Relaxed crystal structures

TiRu2O6 (I4/mmm), relaxed in r2SCAN:
{"group": "I4/mmm", "cell": {"a": 3.392, "c": 14.407}, "sites": [["Ti", "2a", 0, 0, 0], ["Ru", "4e", 0, 0, 0.3332], ["O", "4d", 0, 0.5, 0.25], ["O", "8g", 0, 0.5, 0.0832]]}

TiRu2O6 (Cmmm), relaxed in r2SCAN:
{"group": "Cmmm", "cell": {"a": 6.411, "b": 19.296, "c": 3.059}, "sites": [["Ti", "2a", 0, 0, 0], ["Ti", "2c", 0.5, 0, 0.5], ["Ru", "4i", 0, 0.3325, 0], ["Ru", "4j", 0, 0.1673, 0.5], ["O", "4i", 0, 0.1016, 0], ["O", "4i", 0, 0.2328, 0], ["O", "4i", 0, 0.4353, 0], ["O", "8q", 0.3026, 0.1671, 0.5], ["O", "4h", 0.1946, 0, 0.5]]}

TiRu2O6 (Pbcn), relaxed in r2SCAN:
{"group": "Pbcn", "cell": {"a": 13.519, "b": 5.554, "c": 4.979}, "sites": [["Ti", "4c", 0, 0.1483, 0.25], ["Ru", "8d", 0.3328, 0.1361, 0.2613], ["O", "8d", 0.0865, 0.3733, 0.4231], ["O", "8d", 0.4227, 0.3773, 0.4224], ["O", "8d", 0.754, 0.3749, 0.4022]]}

TiRu2O6 (P21/c), relaxed in r2SCAN:
{"group": "P2_1/c", "cell": {"a": 30.384, "b": 4.546, "c": 5.466, "beta": 92.8}, "sites": [["Ti", "4e", 0.0413, -0.0035, 0.157], ["Ti", "4e", 0.1228, 0.0022, 0.4808], ["Ru", "4e", 0.2064, 0.0004, 0.7818], ["Ru", "4e", 0.2903, 0, 0.1303], ["Ru", "4e", 0.3742, -0.0001, 0.4782], ["Ru", "4e", 0.458, -0.0001, 0.8261], ["O", "4e", 0.0663, 0.3018, 0.9458], ["O", "4e", 0.0158, 0.6984, 0.3674], ["O", "4e", 0.1477, 0.2948, 0.257], ["O", "4e", 0.098, 0.6977, 0.6804], ["O", "4e", 0.2318, 0.3033, 0.5826], ["O", "4e", 0.1807, 0.7009, 0.9845], ["O", "4e", 0.3155, 0.3055, 0.932], ["O", "4e", 0.2648, 0.6945, 0.3266], ["O", "4e", 0.3995, 0.3057, 0.2809], ["O", "4e", 0.3489, 0.6942, 0.675], ["O", "4e", 0.4833, 0.3057, 0.6286], ["O", "4e", 0.4328, 0.6945, 0.0238]]}

TiRu2O6 (P-421m), relaxed in r2SCAN:
{"group": "P-42_1m", "cell": {"a": 4.54, "c": 36.598}, "sites": [["Ti", "2c", 0, 0.5, 0.0207], ["Ti", "2c", 0, 0.5, 0.9393], ["Ti", "2c", 0, 0.5, 0.1021], ["Ti", "2c", 0, 0.5, 0.858], ["Ru", "2c", 0, 0.5, 0.1843], ["Ru", "2c", 0, 0.5, 0.7747], ["Ru", "2c", 0, 0.5, 0.268], ["Ru", "2c", 0, 0.5, 0.6899], ["Ru", "2c", 0, 0.5, 0.3524], ["Ru", "2c", 0, 0.5, 0.6056], ["Ru", "2c", 0, 0.5, 0.4367], ["Ru", "2c", 0, 0.5, 0.5211], ["O", "4e", 0.3042, 0.8042, 0.0203], ["O", "4e", 0.3043, 0.8043, 0.9389], ["O", "4e", 0.3044, 0.8044, 0.1017], ["O", "4e", 0.3019, 0.8019, 0.8579], ["O", "4e", 0.3015, 0.8015, 0.1832], ["O", "4e", 0.3025, 0.8025, 0.7745], ["O", "4e", 0.304, 0.804, 0.2675], ["O", "4e", 0.304, 0.804, 0.6899], ["O", "4e", 0.3029, 0.8029, 0.3523], ["O", "4e", 0.3031, 0.8031, 0.6055], ["O", "4e", 0.3038, 0.8038, 0.4367], ["O", "4e", 0.3035, 0.8035, 0.5211]]}

TiRu2O6 (C2/m), relaxed in r2SCAN:
{"group": "C2/m", "cell": {"a": 4.947, "b": 8.182, "c": 4.564, "beta": 89.27}, "sites": [["Ti", "2a", 0, 0, 0], ["Ru", "4h", 0, 0.3415, 0.5], ["O", "4i", 0.3274, 0, 0.2375], ["O", "8j", 0.8414, 0.1654, 0.2576]]}

TiRu2O6 (C2/m), no spin, relaxed in r2SCAN:
{"group": "C2/m", "cell": {"a": 4.964, "b": 8.128, "c": 4.56, "beta": 88.85}, "sites": [["Ti", "2a", 0, 0, 0], ["Ru", "4h", 0, 0.3452, 0.5], ["O", "4i", 0.3303, 0, 0.2345], ["O", "8j", 0.8431, 0.1656, 0.2596]]}

TiO2 (Pbcn), no spin, relaxed in r2SCAN:
{"group": "Pbcn", "cell": {"a": 4.545, "b": 5.513, "c": 4.894}, "sites": [["Ti", "4c", 0, 0.1758, 0.25], ["O", "8d", 0.2711, 0.3818, 0.4192]]}
